Relaxed structures from a DFT study of these cases:
- a Si dangling bond (backed by three Si, a model of the Pb1 centre) with added O near the interface of SiO2 on Si(001)
- a Si dangling bond (backed by three Si, a model of the Pb1 centre) near the interface of SiO2 on Si(001)

They can include metastable forms and reference structures, such as a clean host or a free molecule. Learned potentials proposed many of the starting structures, and made any amorphous part.

A periodic cell (H5O87Si166, net moment 1 μB), relaxed in r2SCAN:
258
Lattice="12.1738 0 0 0 12.1738 0 -0.3008 0.1299 29.8115" pbc="T T T"
Si 9.506 11.193 0.033
O 5.976 6.062 0.092
O 3.773 1.486 0.181
Si 2.458 8.978 0.395
Si 7.357 10.205 0.357
O 10.678 10.168 0.448
Si 2.248 0.957 0.528
Si 4.469 5.604 0.629
Si 11.745 7.663 0.631
Si 5.227 2.058 0.704
Si 11.91 3.911 0.736
Si 7.481 6.554 0.666
O 6.258 11.379 0.673
O 9.808 0.317 0.931
Si 9.571 3.278 0.9
Si 2.318 11.01 1.671
Si 3.516 7.383 1.813
Si 5.968 0.231 1.939
Si 7.255 8.498 1.947
Si 10.98 9.439 1.918
Si 1.103 2.437 1.955
Si 8.422 4.934 2.048
Si 12.112 5.864 1.988
Si 4.777 3.831 2.092
Si 9.646 1.364 2.18
Si 5.333 8.013 3.231
Si 0.548 10.412 3.188
Si 4.127 11.583 3.185
Si 2.899 3.149 3.327
Si 1.777 6.645 3.257
Si 9.081 9.093 3.299
Si 7.787 0.648 3.387
Si 11.563 1.755 3.43
Si 6.636 4.282 3.414
Si 10.255 5.551 3.389
Si 3.521 1.238 4.591
Si 5.998 6.184 4.644
Si 1.147 8.543 4.557
Si 4.757 9.807 4.625
Si 8.439 10.941 4.646
Si 10.87 3.661 4.681
Si 2.358 4.924 4.732
Si 12.122 12.105 4.728
Si 7.191 2.451 4.76
Si 9.678 7.351 4.755
Si 1.762 0.615 6.037
Si 5.33 1.829 6.023
Si 0.51 4.3 6.045
Si 4.205 5.528 6.042
Si 7.813 6.746 6.049
Si 11.537 7.967 6.027
Si 2.946 9.148 5.981
Si 6.599 10.364 6.006
Si 10.251 11.548 6.036
Si 9.051 3.058 6.059
Si 9.662 1.222 7.389
Si 1.132 2.459 7.38
Si 4.779 3.675 7.383
Si 8.426 4.898 7.396
Si -0.075 6.128 7.396
Si 3.571 7.347 7.388
Si 7.206 8.557 7.409
Si 10.877 9.754 7.416
Si 2.358 10.962 7.382
Si 5.985 12.188 7.377
Si 7.82 0.635 8.733
Si 11.482 1.854 8.745
Si 2.956 3.076 8.741
Si 10.262 5.515 8.744
Si 4.172 11.569 8.749
Si 6.602 4.273 8.755
Si 1.752 6.718 8.751
Si 5.392 7.935 8.772
Si 9.041 9.142 8.772
Si 0.528 10.39 8.757
Si -0.08 0.05 10.117
Si 3.56 1.243 10.092
Si 7.231 2.457 10.112
Si 10.888 3.689 10.108
Si 2.372 4.894 10.117
Si 5.987 6.089 10.136
Si 9.631 7.299 10.133
Si 1.118 8.543 10.093
Si 4.783 9.761 10.119
Si 8.431 10.994 10.102
Si 5.389 1.844 11.447
Si 2.944 9.133 11.444
Si 1.742 0.658 11.482
Si 9.056 3.1 11.47
Si 0.562 4.272 11.473
Si 4.168 5.492 11.524
Si 7.812 6.676 11.512
Si 11.473 7.92 11.457
Si 6.607 10.393 11.465
Si 10.255 11.622 11.458
Si 9.675 1.294 12.824
Si -0.038 6.097 12.813
Si 7.183 8.545 12.793
Si 10.826 9.761 12.77
Si 2.328 10.957 12.77
Si 5.992 12.221 12.831
Si 1.182 2.48 12.893
Si 4.805 3.634 12.854
Si 8.441 4.862 12.924
Si 3.528 7.344 12.858
Si 8.986 9.193 14.126
Si 0.495 10.32 14.091
Si 4.136 11.549 14.135
Si 7.824 0.744 14.165
Si 11.491 1.899 14.214
Si 10.351 5.508 14.191
Si 5.368 7.976 14.173
Si 3.046 3.008 14.289
Si 6.574 4.223 14.287
Si 1.732 6.692 14.255
Si 9.717 7.398 15.445
Si 8.364 11.062 15.442
Si -0.105 12.149 15.42
Si 5.972 6.161 15.499
Si 3.586 1.097 15.632
Si 10.919 3.709 15.641
Si 2.502 4.886 15.606
Si 1.046 8.543 15.564
Si 4.769 9.78 15.558
Si 7.148 2.389 15.755
Si 7.939 6.587 16.662
Si 10.275 11.438 16.727
Si 1.768 0.102 16.812
Si 2.824 9.352 16.828
Si 6.438 10.924 16.787
Si 8.888 3.55 16.896
Si 0.678 4.322 16.93
Si 11.248 8.462 16.896
Si 5.535 1.046 17.003
Si 4.3 5.569 17.026
O 8.288 5.06 17.143
O 10.728 9.957 17.265
O 2.316 10.821 17.333
O 0.4 5.784 17.595
H 4.79 4.346 17.73
H 10.031 0.153 17.894
O 7.843 7.62 17.923
O 1.251 0.767 18.207
O 1.031 3.355 18.201
O 3.059 8.422 18.173
O 6.885 10.157 18.184
O 9.237 3.1 18.436
O 11.35 7.846 18.407
Si 4.135 7.298 18.663
Si 11.714 6.343 18.843
Si 7.023 8.673 18.825
O 10.373 5.468 18.985
O 5.529 8.075 18.97
Si 1.577 2.095 19.051
Si 4.603 1.351 19.201
O 3.189 2.191 19.235
Si 9.672 4.152 19.601
O 4.329 12.024 19.8
O 3.708 6.716 20.143
O 5.609 2.15 20.192
O 0.427 6.316 20.174
O 7.824 8.809 20.218
O 8.399 4.646 20.437
O 0.787 1.982 20.459
O 10.764 3.426 20.508
H 2.135 11.004 20.579
O 6.063 5.718 20.799
O 7.99 1.467 21.046
Si 3.463 11.393 21.046
O 10.584 0.876 21.12
H 2.4 7.961 21.104
O 8.716 11.143 21.118
Si 11.533 2.198 21.188
Si 4.701 6.358 21.397
Si 6.548 2.03 21.503
Si 7.266 4.925 21.528
Si 8.121 9.698 21.538
Si 9.102 0.445 21.628
Si 0.538 6.921 21.665
O 4.212 10.105 21.677
O 1.712 8.023 21.775
O 6.734 3.514 22.123
O 11.313 7.618 22.054
O 3.342 0.359 22.194
O 5.066 7.705 22.199
O 3.998 5.25 22.336
O 6.726 9.827 22.332
O 9.202 9.031 22.515
O 5.86 1.071 22.624
O 0.784 5.65 22.636
Si 5.236 9.264 22.591
O 11.767 2.635 22.728
O 7.772 5.84 22.768
O 9.011 0.554 23.241
Si 4.335 1.139 23.198
O 3.903 2.689 23.161
O 9.97 4.572 23.195
Si 10.393 8.224 23.221
Si 3.876 4.232 23.589
Si 10.992 3.506 23.854
Si 8.952 5.644 23.86
O 9.731 7.034 24.111
Si 1.073 5.294 24.177
O 11.3 9.136 24.212
O 4.968 9.429 24.189
O 2.455 4.491 24.302
O 11.261 0.228 24.466
Si 9.816 0.939 24.579
O 4.238 0.456 24.671
O -0.097 4.315 24.739
O 5.045 4.507 24.683
O 10.081 2.523 24.753
O 1.681 12.016 24.935
O 1.133 6.663 25.018
O 4.816 7.048 25.14
O 8.387 5.09 25.26
Si 5.43 8.511 25.447
O 7.058 8.51 25.586
Si 0.207 12.164 25.593
Si 3.07 12.282 25.74
Si 11.185 9.379 25.82
O 8.987 0.452 25.854
Si 4.953 5.614 25.865
O 9.589 9.443 26.066
O -0.231 10.747 26.285
O 0.3 1.326 26.549
Si 1.113 7.373 26.468
O 2.26 8.514 26.494
O 11.859 8.134 26.629
Si 8.085 9.247 26.608
O 2.895 1.393 26.721
Si 7.75 5.025 26.737
O 3.288 11.003 26.698
O 3.68 5.252 26.772
O 6.292 5.723 26.754
O 4.814 8.984 26.873
O 7.472 10.727 26.875
O 7.437 3.498 27.152
Si 3.315 9.485 27.241
Si 8.305 12.081 27.191
Si 1.543 1.93 27.447
O 1.746 3.55 27.612
O 1.375 6.203 27.578
O 7.312 0.996 27.839
Si 2.471 5.008 27.807
O 8.749 5.792 27.767
O 8.212 8.39 27.969
O 9.446 11.718 28.284
Si 7.283 2.505 28.415
Si 8.756 7.087 28.777
O 3.011 9.402 28.832
O 1.243 1.21 28.871
H -0.164 4.27 29.137
O 5.889 2.635 29.249
O 8.561 2.853 29.334
O 3.146 5.171 29.275
O 10.274 7.398 29.327
O 0.677 8.447 29.803

A periodic cell (H5O87Si166, net moment 1 μB), relaxed in r2SCAN:
258
Lattice="12.1738 0 0 0 12.1738 0 -0.3008 0.1299 29.8115" pbc="T T T"
O 0.957 8.326 0.035
O 5.975 6.075 0.117
Si 9.313 11.251 0.102
O 3.817 1.393 0.232
Si 2.464 8.938 0.4
Si 2.267 0.923 0.537
O 10.37 10.083 0.489
Si 7.011 10.573 0.518
Si 4.488 5.549 0.635
Si 11.712 7.687 0.647
Si 5.308 1.897 0.695
Si 11.911 3.917 0.736
Si 7.453 6.655 0.676
Si 9.557 3.292 0.888
O 9.865 0.303 1.008
Si 2.329 10.978 1.685
Si 3.517 7.333 1.839
Si 7.17 8.629 1.949
Si 10.883 9.445 1.927
Si 6.108 0.083 1.983
Si 1.114 2.433 1.95
Si 8.413 4.983 2.03
Si 12.094 5.873 1.996
Si 4.829 3.727 2.074
Si 9.656 1.393 2.21
Si 0.508 10.42 3.158
Si 4.165 11.559 3.162
Si 2.922 3.135 3.314
Si 1.76 6.639 3.266
Si 5.318 8.004 3.253
Si 9.022 9.104 3.335
Si 11.575 1.784 3.447
Si 6.647 4.29 3.409
Si 10.24 5.557 3.394
Si 7.817 0.69 3.456
Si 1.117 8.554 4.547
Si 3.54 1.224 4.582
Si 4.742 9.8 4.646
Si 10.872 3.679 4.7
Si 2.36 4.912 4.729
Si 5.984 6.176 4.658
Si 8.445 10.964 4.694
Si 12.122 12.111 4.725
Si 7.204 2.492 4.801
Si 9.639 7.349 4.765
Si 1.77 0.612 6.028
Si 5.331 1.837 6.03
Si 4.194 5.523 6.05
Si 11.514 7.973 6.022
Si 2.919 9.156 5.984
Si 6.589 10.369 6.022
Si 9.065 3.075 6.091
Si 0.516 4.304 6.053
Si 7.795 6.736 6.069
Si 10.265 11.559 6.062
Si 9.668 1.231 7.413
Si 1.135 2.457 7.382
Si 4.771 3.676 7.397
Si 8.425 4.906 7.426
Si 12.095 6.137 7.397
Si 3.559 7.353 7.389
Si 7.199 8.56 7.421
Si 10.878 9.756 7.431
Si 2.35 10.968 7.394
Si 5.982 12.197 7.391
Si 7.82 0.639 8.745
Si 11.49 1.86 8.759
Si 2.95 3.077 8.752
Si 6.597 4.273 8.77
Si 10.268 5.523 8.759
Si 1.746 6.725 8.758
Si 5.382 7.938 8.777
Si 9.039 9.146 8.782
Si 0.526 10.394 8.772
Si 4.166 11.575 8.758
Si -0.08 0.054 10.131
Si 3.557 1.246 10.106
Si 7.229 2.459 10.126
Si 10.893 3.696 10.121
Si 2.367 4.899 10.123
Si 5.982 6.094 10.145
Si 9.633 7.306 10.146
Si 1.12 8.548 10.106
Si 4.78 9.767 10.127
Si 8.431 10.998 10.112
Si 1.741 0.661 11.496
Si 5.387 1.846 11.459
Si 9.058 3.104 11.479
Si 0.564 4.278 11.486
Si 4.165 5.495 11.532
Si 7.811 6.679 11.52
Si 11.475 7.926 11.47
Si 2.944 9.138 11.456
Si 6.606 10.396 11.473
Si 10.254 11.627 11.469
Si 9.677 1.299 12.835
Si -0.037 6.103 12.824
Si 7.184 8.549 12.801
Si 10.828 9.767 12.781
Si 2.329 10.962 12.783
Si 5.992 12.223 12.84
Si 1.183 2.485 12.906
Si 4.804 3.638 12.862
Si 8.441 4.865 12.932
Si 3.529 7.348 12.867
Si 8.987 9.197 14.134
Si 0.496 10.325 14.106
Si 4.138 11.553 14.147
Si 7.826 0.748 14.173
Si 11.493 1.904 14.226
Si 10.353 5.511 14.201
Si 5.37 7.979 14.181
Si 3.049 3.012 14.3
Si 6.575 4.226 14.294
Si 1.734 6.697 14.266
Si 8.367 11.066 15.449
Si -0.101 12.156 15.435
Si 5.974 6.164 15.506
Si 9.719 7.402 15.45
Si 3.591 1.103 15.644
Si 2.506 4.892 15.615
Si 1.049 8.547 15.576
Si 4.772 9.783 15.567
Si 10.923 3.713 15.653
Si 7.15 2.392 15.763
Si 7.942 6.592 16.668
Si 10.277 11.443 16.736
Si 1.775 0.108 16.825
Si 2.829 9.355 16.839
Si 6.441 10.929 16.794
Si 8.889 3.554 16.905
Si 0.685 4.327 16.941
Si 11.248 8.465 16.905
Si 5.54 1.05 17.014
Si 4.305 5.574 17.036
O 8.287 5.064 17.145
O 10.727 9.961 17.27
O 2.32 10.824 17.341
O 0.4 5.789 17.602
H 4.795 4.348 17.735
H 10.03 0.157 17.904
O 7.847 7.627 17.924
O 1.267 0.775 18.219
O 1.048 3.361 18.208
O 3.067 8.425 18.182
O 6.89 10.164 18.189
O 9.234 3.104 18.443
O 11.349 7.849 18.414
Si 4.145 7.303 18.674
Si 7.032 8.681 18.832
Si 11.714 6.346 18.851
O 10.371 5.472 18.985
O 5.539 8.081 18.977
Si 1.595 2.104 19.063
Si 4.616 1.353 19.218
O 3.208 2.201 19.245
Si 9.679 4.153 19.608
O 4.333 12.027 19.811
O 3.719 6.716 20.15
O 5.635 2.142 20.202
O 0.427 6.319 20.18
O 7.845 8.82 20.217
O 0.808 1.991 20.471
O 10.785 3.43 20.497
O 8.412 4.642 20.454
H 2.139 11.014 20.594
O 6.074 5.715 20.798
O 10.607 0.887 21.141
O 8.017 1.482 21.08
H 2.42 7.961 21.1
O 8.735 11.157 21.12
Si 3.471 11.392 21.06
Si 11.553 2.212 21.198
Si 4.716 6.357 21.403
Si 6.566 2.033 21.522
Si 7.275 4.928 21.54
Si 8.137 9.713 21.538
Si 9.127 0.451 21.652
Si 0.548 6.94 21.665
O 4.218 10.095 21.673
O 1.718 8.047 21.754
O 11.324 7.643 22.05
O 6.738 3.52 22.136
O 3.362 0.347 22.217
O 5.09 7.708 22.193
O 4.015 5.25 22.341
O 6.734 9.843 22.317
O 9.212 9.046 22.52
O 5.879 1.069 22.638
O 0.799 5.677 22.643
Si 5.252 9.267 22.589
O 11.79 2.672 22.729
O 7.775 5.851 22.774
Si 4.354 1.133 23.218
O 3.917 2.683 23.158
O 9.968 4.584 23.203
Si 10.406 8.242 23.223
O 9.046 0.538 23.267
Si 3.885 4.224 23.589
Si 11.006 3.529 23.858
Si 8.957 5.663 23.867
O 9.748 7.047 24.106
Si 1.091 5.311 24.182
O 11.312 9.151 24.216
O 4.996 9.431 24.186
O 2.459 4.482 24.291
O 11.332 0.258 24.441
Si 9.876 0.941 24.588
O 4.269 0.46 24.693
O 10.107 2.532 24.749
O -0.091 4.347 24.743
O 5.05 4.492 24.689
O 1.175 6.673 25.027
O 1.726 11.993 24.974
O 4.823 7.037 25.086
O 8.391 5.126 25.273
Si 5.447 8.491 25.435
O 7.077 8.471 25.583
Si 0.243 12.164 25.598
Si 4.95 5.622 25.847
Si 11.194 9.381 25.828
Si 3.117 12.272 25.777
O 9.114 0.449 25.897
O 9.602 9.402 26.081
O -0.243 10.764 26.289
Si 1.152 7.398 26.471
O 2.292 8.541 26.484
O 0.331 1.326 26.558
O 11.891 8.146 26.63
Si 8.076 9.268 26.592
O 2.929 1.398 26.74
Si 7.745 5.093 26.747
O 7.477 10.761 26.727
O 3.346 11.003 26.737
O 3.679 5.267 26.759
O 6.276 5.762 26.75
O 4.834 8.929 26.863
O 7.45 3.575 27.193
Si 8.281 12.092 27.156
Si 3.368 9.479 27.267
Si 1.571 1.936 27.449
O 1.757 3.559 27.608
O 1.398 6.227 27.59
O 7.286 1.053 27.71
Si 2.481 5.018 27.802
O 8.722 5.893 27.768
O 8.175 8.497 28.012
Si 7.293 2.511 28.388
O 9.306 11.718 28.351
Si 8.727 7.18 28.786
O 2.978 9.339 28.832
O 1.278 1.226 28.883
H -0.155 4.289 29.141
O 5.909 2.587 29.249
O 5.677 10.605 29.16
O 8.568 2.796 29.34
O 3.165 5.155 29.271
O 10.257 7.428 29.333

A periodic cell (H5O87Si166, net moment 1 μB), relaxed in HSE06:
258
Lattice="12.1738 0 0 0 12.1738 0 -0.3008 0.1299 29.8115" pbc="T T T"
O 0.976 8.32 0.025
O 5.981 6.071 0.12
Si 9.514 11.207 0.058
O 3.777 1.476 0.221
Si 2.454 8.982 0.411
Si 7.371 10.209 0.387
O 10.685 10.19 0.482
Si 2.251 0.957 0.556
Si 4.472 5.61 0.638
Si 5.233 2.051 0.724
Si 7.484 6.557 0.689
Si 11.739 7.671 0.654
O 6.271 11.373 0.713
Si 11.906 3.913 0.772
Si 9.57 3.285 0.935
O 9.8 0.334 0.95
Si 2.318 11.01 1.695
Si 3.516 7.385 1.826
Si 10.98 9.446 1.94
Si 5.971 0.23 1.966
Si 1.103 2.437 1.98
Si 12.109 5.871 2.011
Si 7.259 8.497 1.97
Si 4.777 3.833 2.099
Si 8.422 4.942 2.076
Si 9.644 1.369 2.205
Si 5.331 8.016 3.244
Si 0.551 10.412 3.208
Si 4.125 11.583 3.203
Si 2.901 3.154 3.34
Si 1.779 6.649 3.271
Si 9.082 9.095 3.319
Si 7.788 0.651 3.411
Si 11.564 1.755 3.448
Si 6.631 4.285 3.428
Si 10.255 5.558 3.409
Si 3.519 1.241 4.601
Si 1.149 8.543 4.571
Si 4.756 9.808 4.638
Si 10.87 3.663 4.691
Si 2.359 4.927 4.742
Si 5.995 6.187 4.654
Si 8.438 10.942 4.662
Si 12.121 12.105 4.743
Si 7.189 2.456 4.774
Si 9.679 7.354 4.773
Si 1.762 0.618 6.045
Si 5.327 1.831 6.031
Si 4.204 5.531 6.049
Si 11.54 7.97 6.038
Si 2.946 9.149 5.991
Si 6.598 10.364 6.016
Si 10.249 11.548 6.047
Si 9.05 3.062 6.066
Si 0.509 4.302 6.05
Si 7.811 6.748 6.056
Si 9.659 1.225 7.392
Si 1.131 2.461 7.383
Si 4.777 3.676 7.385
Si 8.424 4.9 7.399
Si -0.075 6.128 7.399
Si 3.57 7.348 7.393
Si 7.204 8.558 7.414
Si 10.876 9.754 7.422
Si 2.357 10.964 7.386
Si 5.983 12.19 7.38
Si 7.818 0.636 8.732
Si 11.48 1.857 8.743
Si 2.954 3.077 8.74
Si 10.261 5.516 8.743
Si 4.17 11.571 8.748
Si 6.601 4.274 8.753
Si 1.751 6.718 8.751
Si 5.391 7.935 8.773
Si 9.04 9.142 8.773
Si 0.527 10.393 8.757
Si -0.082 0.053 10.111
Si 3.557 1.244 10.088
Si 7.228 2.458 10.107
Si 10.886 3.69 10.103
Si 2.37 4.894 10.112
Si 5.985 6.088 10.131
Si 9.629 7.298 10.129
Si 1.116 8.544 10.087
Si 4.781 9.763 10.114
Si 8.43 10.996 10.096
Si 5.387 1.845 11.438
Si 11.471 7.92 11.447
Si 2.941 9.133 11.433
Si 10.253 11.624 11.448
Si 1.739 0.66 11.473
Si 9.054 3.1 11.461
Si 0.56 4.271 11.464
Si 4.166 5.49 11.515
Si 7.81 6.672 11.504
Si 6.605 10.395 11.455
Si 9.672 1.295 12.813
Si 4.8 3.634 12.842
Si -0.041 6.096 12.797
Si 3.525 7.343 12.841
Si 7.181 8.546 12.775
Si 10.824 9.762 12.754
Si 2.324 10.958 12.753
Si 5.991 12.223 12.817
Si 1.179 2.48 12.883
Si 8.436 4.858 12.913
Si 5.366 7.976 14.149
Si 8.983 9.196 14.102
Si 0.493 10.318 14.073
Si 4.133 11.551 14.111
Si 7.821 0.747 14.151
Si 11.488 1.898 14.2
Si 10.349 5.505 14.173
Si 1.73 6.691 14.234
Si 3.043 3.008 14.277
Si 6.569 4.219 14.272
Si 9.713 7.399 15.413
Si 8.364 11.063 15.419
Si -0.107 12.145 15.401
Si 5.968 6.162 15.475
Si 1.047 8.54 15.541
Si 4.766 9.783 15.525
Si 3.582 1.093 15.61
Si 10.915 3.708 15.623
Si 2.496 4.89 15.588
Si 7.138 2.386 15.74
Si 7.936 6.593 16.631
Si 10.276 11.427 16.704
Si 1.769 0.092 16.788
Si 2.829 9.348 16.799
Si 6.432 10.923 16.752
Si 8.879 3.555 16.873
Si 0.676 4.314 16.914
Si 11.246 8.452 16.863
Si 5.525 1.035 16.985
Si 4.299 5.568 16.999
O 8.284 5.066 17.102
O 10.732 9.947 17.229
O 2.32 10.813 17.299
O 0.394 5.763 17.597
H 4.787 4.342 17.695
H 10.035 0.134 17.877
O 7.843 7.628 17.887
O 3.077 8.415 18.136
O 6.871 10.153 18.146
O 1.257 0.752 18.183
O 1.043 3.331 18.163
O 9.212 3.11 18.414
O 11.339 7.832 18.369
Si 4.146 7.294 18.638
Si 11.699 6.337 18.827
Si 7.025 8.676 18.793
O 5.54 8.064 18.943
Si 1.576 2.08 19.027
O 10.36 5.463 18.973
Si 4.593 1.324 19.195
O 3.187 2.173 19.221
Si 9.659 4.148 19.583
O 4.305 12.01 19.809
O 3.722 6.715 20.118
O 5.613 2.11 20.178
O 0.395 6.325 20.165
O 7.827 8.826 20.182
O 0.773 1.971 20.428
O 8.401 4.641 20.438
O 10.753 3.406 20.472
H 2.12 10.997 20.614
O 6.076 5.732 20.799
O 10.577 0.869 21.118
O 7.984 1.45 21.069
H 2.395 7.95 21.063
O 8.716 11.137 21.13
Si 3.452 11.39 21.067
Si 11.526 2.19 21.164
Si 4.704 6.358 21.38
Si 6.538 2.015 21.499
Si 7.265 4.917 21.524
Si 8.115 9.69 21.518
Si 9.103 0.435 21.642
Si 0.529 6.946 21.644
O 1.695 8.055 21.713
O 4.207 10.11 21.703
O 6.715 3.506 22.093
O 11.313 7.641 22.053
O 3.339 0.36 22.209
O 5.041 7.701 22.197
O 4.005 5.238 22.303
O 6.718 9.803 22.307
O 9.186 9.012 22.495
O 5.848 1.077 22.634
O 0.797 5.688 22.622
Si 5.232 9.254 22.594
O 11.764 2.642 22.697
O 7.766 5.806 22.779
Si 4.326 1.144 23.211
O 3.895 2.693 23.17
O 9.972 4.569 23.196
Si 10.377 8.224 23.215
O 9.03 0.543 23.255
Si 3.879 4.241 23.57
Si 11.004 3.505 23.834
Si 8.952 5.632 23.864
O 9.72 7.028 24.094
Si 1.081 5.312 24.156
O 11.268 9.139 24.215
O 4.99 9.416 24.193
O 2.464 4.517 24.278
O 11.275 0.234 24.486
Si 9.831 0.941 24.589
O 4.231 0.468 24.686
O 10.102 2.523 24.741
O -0.079 4.318 24.704
O 5.046 4.527 24.66
O 1.138 6.668 25.013
O 1.684 12.018 24.957
O 4.816 7.054 25.172
O 8.409 5.087 25.275
Si 5.434 8.515 25.469
O 7.056 8.521 25.625
Si 0.213 12.159 25.614
Si 3.071 0.113 25.759
Si 11.182 9.371 25.824
O 9.007 0.466 25.872
Si 4.957 5.606 25.863
O 9.593 9.427 26.098
O -0.233 10.737 26.286
Si 1.123 7.37 26.464
O 2.263 8.515 26.505
O 0.308 1.309 26.583
O 11.869 8.128 26.62
Si 8.089 9.255 26.64
O 2.898 1.392 26.745
Si 7.761 5.028 26.747
O 6.298 5.707 26.743
O 3.284 11.007 26.712
O 3.693 5.216 26.771
O 4.807 8.998 26.884
O 7.493 10.742 26.893
O 7.454 3.507 27.181
Si 8.325 12.095 27.209
Si 3.309 9.49 27.255
Si 1.549 1.925 27.473
O 1.751 3.545 27.635
O 1.394 6.195 27.564
Si 2.485 5.001 27.809
O 8.742 5.814 27.776
O 7.334 1.011 27.852
O 8.208 8.406 28.005
O 9.453 11.729 28.31
Si 7.293 2.513 28.44
Si 8.755 7.097 28.797
O 2.997 9.408 28.843
O 1.252 1.215 28.9
H -0.172 4.267 29.172
O 5.896 2.622 29.27
O 3.16 5.188 29.273
O 8.557 2.871 29.369
O 10.268 7.403 29.353
